Relaxed structures: P-3m1 HfS2(0001) on F-43m BN(100)

6 cells of HfS2(0001) on 10 of BN(100), with [11-20] along [001]; the film is strained by −0.5% and −4.3% in the plane and +2.2% along its normal. The learned potential PET-MAD placed the film on the substrate, for up to three pairs of terminations. DFT then relaxed up to 6 Å on each side of the interface, with the rest of the substrate held and the rest of the film rigid, and the same atoms of each slab alone.

The strained slab of P-3m1 HfS2(0001) alone (24 Hf and 48 S atoms), relaxed in r2SCAN+rVV10:
72
Lattice="2.5531 2.5531 0 -12.7653 12.7653 0 0 0 34.56" pbc="T T F"
S 0.037 1.319 6.84
S -0.813 4.721 6.839
S -4.219 5.572 6.834
S -5.072 8.977 6.833
S -8.475 9.829 6.834
S -9.326 13.233 6.837
Hf -1.391 2.75 8.319
Hf -2.242 6.154 8.311
Hf -5.647 7.004 8.311
Hf -6.497 10.409 8.311
Hf -9.902 11.26 8.315
Hf -10.755 14.662 8.317
S 0.575 3.333 9.792
S -2.831 4.187 9.789
S -3.681 7.589 9.785
S -7.084 8.44 9.786
S -7.935 11.843 9.787
S -11.339 12.694 9.791
S -0.026 1.381 12.793
S -0.877 4.785 12.793
S -4.281 5.636 12.793
S -5.132 9.04 12.793
S -8.536 9.891 12.793
S -9.387 13.295 12.793
Hf 1.947 1.961 14.271
Hf -1.457 2.812 14.271
Hf -2.308 6.216 14.271
Hf -5.712 7.067 14.271
Hf -6.563 10.471 14.271
Hf -9.967 11.322 14.271
S 0.515 3.392 15.748
S -2.889 4.243 15.748
S -3.74 7.647 15.748
S -7.144 8.498 15.748
S -7.995 11.902 15.748
S -11.399 12.753 15.748
S -0.026 1.381 18.806
S -0.877 4.785 18.806
S -4.281 5.636 18.806
S -5.132 9.04 18.806
S -8.536 9.891 18.806
S -9.387 13.295 18.806
Hf 1.947 1.961 20.283
Hf -1.457 2.812 20.283
Hf -2.308 6.216 20.283
Hf -5.712 7.067 20.283
Hf -6.563 10.471 20.283
Hf -9.967 11.322 20.283
S 0.515 3.392 21.761
S -2.889 4.243 21.761
S -3.74 7.647 21.761
S -7.144 8.498 21.761
S -7.995 11.902 21.761
S -11.399 12.753 21.761
S -0.074 1.42 24.776
S -0.925 4.824 24.776
S -4.329 5.675 24.776
S -5.18 9.079 24.776
S -8.584 9.93 24.776
S -9.435 13.334 24.776
Hf 1.895 1.996 26.25
Hf -1.509 2.847 26.25
Hf -2.36 6.251 26.25
Hf -5.764 7.102 26.25
Hf -6.615 10.506 26.25
Hf -10.019 11.357 26.25
S 0.465 3.435 27.727
S -2.939 4.286 27.727
S -3.79 7.69 27.727
S -7.194 8.541 27.727
S -8.045 11.945 27.727
S -11.449 12.796 27.727

The interface (80 B, 24 Hf, 80 N and 48 S atoms), relaxed in r2SCAN+rVV10:
232
Lattice="2.5531 2.5531 0 -12.7653 12.7653 0 0 0 51.2" pbc="T T F"
N -0.002 3.834 6.531
N -2.555 6.387 6.531
N -5.108 8.94 6.531
N -7.662 11.493 6.531
N -10.215 14.046 6.531
B -0.996 3.83 7.484
B 0.99 3.831 7.484
B -3.549 6.383 7.484
B -1.563 6.384 7.484
B -6.102 8.936 7.484
B -4.116 8.937 7.484
B -8.655 11.489 7.484
B -6.669 11.49 7.484
B -11.208 14.042 7.484
B -9.222 14.043 7.484
N -1.277 2.553 8.309
N 1.275 2.553 8.309
N -3.83 5.106 8.309
N -1.278 5.106 8.309
N -6.383 7.659 8.309
N -3.831 7.659 8.309
N -8.936 10.212 8.309
N -6.384 10.212 8.309
N -11.489 12.765 8.309
N -8.937 12.765 8.309
B 0 0.021 9.233
B 0 2.533 9.234
B -2.553 2.574 9.233
B -5.106 5.127 9.233
B -2.553 5.086 9.234
B -5.106 7.639 9.234
B -7.659 7.681 9.233
B -10.212 10.233 9.233
B -7.659 10.192 9.234
B -10.212 12.745 9.234
N -0.001 1.276 10.124
N -2.554 3.829 10.124
N -0.001 3.83 10.114
N -5.107 6.383 10.124
N -2.554 6.383 10.114
N -7.66 8.935 10.124
N -5.107 8.936 10.114
N -10.213 11.489 10.124
N -7.66 11.489 10.114
N -10.213 14.042 10.114
B -1.276 1.276 11.024
B 1.276 1.276 11.024
B -3.83 3.83 11.024
B -1.276 3.83 11.024
B -6.383 6.383 11.024
B -3.83 6.383 11.024
B -8.936 8.936 11.024
B -6.383 8.936 11.024
B -11.489 11.489 11.024
B -8.936 11.489 11.024
N -1.276 2.553 11.926
N 1.276 2.553 11.926
N -3.83 5.106 11.926
N -1.276 5.106 11.926
N -6.383 7.659 11.926
N -3.83 7.659 11.926
N -8.936 10.212 11.926
N -6.383 10.212 11.926
N -11.489 12.765 11.926
N -8.936 12.765 11.926
B 0 0 12.829
B -2.553 2.553 12.829
B 0 2.553 12.829
B -5.106 5.106 12.829
B -2.553 5.106 12.829
B -7.659 7.659 12.829
B -5.106 7.659 12.829
B -10.212 10.212 12.829
B -7.659 10.212 12.829
B -10.212 12.765 12.829
N 0 1.276 13.731
N -2.553 3.83 13.731
N 0 3.83 13.731
N -5.106 6.383 13.731
N -2.553 6.383 13.731
N -7.659 8.936 13.731
N -5.106 8.936 13.731
N -10.212 11.489 13.731
N -7.659 11.489 13.731
N -10.212 14.042 13.731
B -1.276 1.276 14.634
B 1.276 1.276 14.634
B -3.83 3.83 14.634
B -1.276 3.83 14.634
B -6.383 6.383 14.634
B -3.83 6.383 14.634
B -8.936 8.936 14.634
B -6.383 8.936 14.634
B -11.489 11.489 14.634
B -8.936 11.489 14.634
N -1.276 2.553 15.537
N 1.276 2.553 15.537
N -3.83 5.106 15.537
N -1.276 5.106 15.537
N -6.383 7.659 15.537
N -3.83 7.659 15.537
N -8.936 10.212 15.537
N -6.383 10.212 15.537
N -11.489 12.765 15.537
N -8.936 12.765 15.537
B 0 0 16.439
B -2.553 2.553 16.439
B 0 2.553 16.439
B -5.106 5.106 16.439
B -2.553 5.106 16.439
B -7.659 7.659 16.439
B -5.106 7.659 16.439
B -10.212 10.212 16.439
B -7.659 10.212 16.439
B -10.212 12.765 16.439
N -0.003 1.276 17.343
N -2.546 3.829 17.343
N -0.001 3.83 17.337
N -5.104 6.382 17.342
N -2.55 6.382 17.339
N -7.656 8.935 17.343
N -5.103 8.936 17.338
N -10.217 11.488 17.34
N -7.663 11.489 17.339
N -10.218 14.042 17.339
B -1.256 3.829 18.245
B 1.257 3.829 18.243
B -3.811 6.384 18.24
B -1.288 6.382 18.239
B -6.362 8.936 18.239
B -3.843 8.937 18.24
B -8.925 11.489 18.239
B -6.4 11.489 18.236
B -11.477 14.045 18.241
B -8.956 14.043 18.241
N -6.381 10.214 19.148
N -1.28 2.551 19.159
N 1.271 2.553 19.156
N -3.819 5.106 19.15
N -1.273 5.107 19.155
N -6.378 7.66 19.153
N -3.821 7.661 19.155
N -8.94 10.212 19.152
N -11.497 12.769 19.153
N -8.938 12.764 19.156
B -0.006 0.284 19.996
B -0.004 2.274 20.001
B -2.553 2.829 20.006
B -2.548 4.818 19.998
B -5.095 5.388 19.995
B -5.099 7.376 19.994
B -7.658 7.943 19.989
B -7.659 9.928 19.987
B -10.215 10.497 19.999
B -10.219 12.488 19.996
N -0.006 1.278 20.918
N -2.547 3.826 20.923
N -5.093 6.382 20.918
N -7.66 8.935 20.91
N -10.221 11.493 20.921
S 0.023 3.766 23.684
S -11.851 13.089 23.744
S -3.4 4.634 23.76
S -4.243 8.033 23.825
S -8.45 12.239 23.806
S -7.614 8.85 23.873
Hf -0.544 1.783 25.158
Hf -1.4 5.19 25.202
Hf -9.903 13.695 25.24
Hf -4.806 6.042 25.282
Hf -5.653 9.443 25.349
Hf -9.056 10.293 25.309
S 1.404 2.385 26.658
S -1.967 3.202 26.662
S -2.807 6.596 26.73
S -10.509 11.746 26.74
S -6.216 7.452 26.804
S -7.097 10.886 26.798
S -0.019 3.806 29.723
S -3.423 4.657 29.723
S -4.274 8.061 29.723
S -7.678 8.912 29.723
S -8.529 12.316 29.723
S -11.933 13.167 29.723
Hf -0.599 1.833 31.201
Hf -1.45 5.237 31.201
Hf -4.854 6.088 31.201
Hf -5.705 9.492 31.201
Hf -9.109 10.343 31.201
Hf -9.96 13.747 31.201
S 1.373 2.413 32.679
S -2.031 3.264 32.679
S -2.882 6.668 32.679
S -6.286 7.519 32.679
S -7.137 10.923 32.679
S -10.541 11.774 32.679
S -0.019 3.806 35.736
S -3.423 4.657 35.736
S -4.274 8.061 35.736
S -7.678 8.912 35.736
S -8.529 12.316 35.736
S -11.933 13.167 35.736
Hf -0.599 1.833 37.214
Hf -1.45 5.237 37.214
Hf -4.854 6.088 37.214
Hf -5.705 9.492 37.214
Hf -9.109 10.343 37.214
Hf -9.96 13.747 37.214
S 1.373 2.413 38.692
S -2.031 3.264 38.692
S -2.882 6.668 38.692
S -6.286 7.519 38.692
S -7.137 10.923 38.692
S -10.541 11.774 38.692
S -0.067 3.845 41.706
S -3.471 4.697 41.706
S -4.322 8.101 41.706
S -7.726 8.952 41.706
S -8.577 12.356 41.706
S -11.981 13.207 41.706
Hf -0.651 1.868 43.18
Hf -1.502 5.272 43.18
Hf -4.906 6.123 43.18
Hf -5.757 9.527 43.18
Hf -9.161 10.378 43.18
Hf -10.012 13.782 43.18
S 1.323 2.456 44.657
S -2.081 3.307 44.657
S -2.932 6.711 44.657
S -6.336 7.562 44.657
S -7.187 10.966 44.657
S -10.591 11.817 44.657
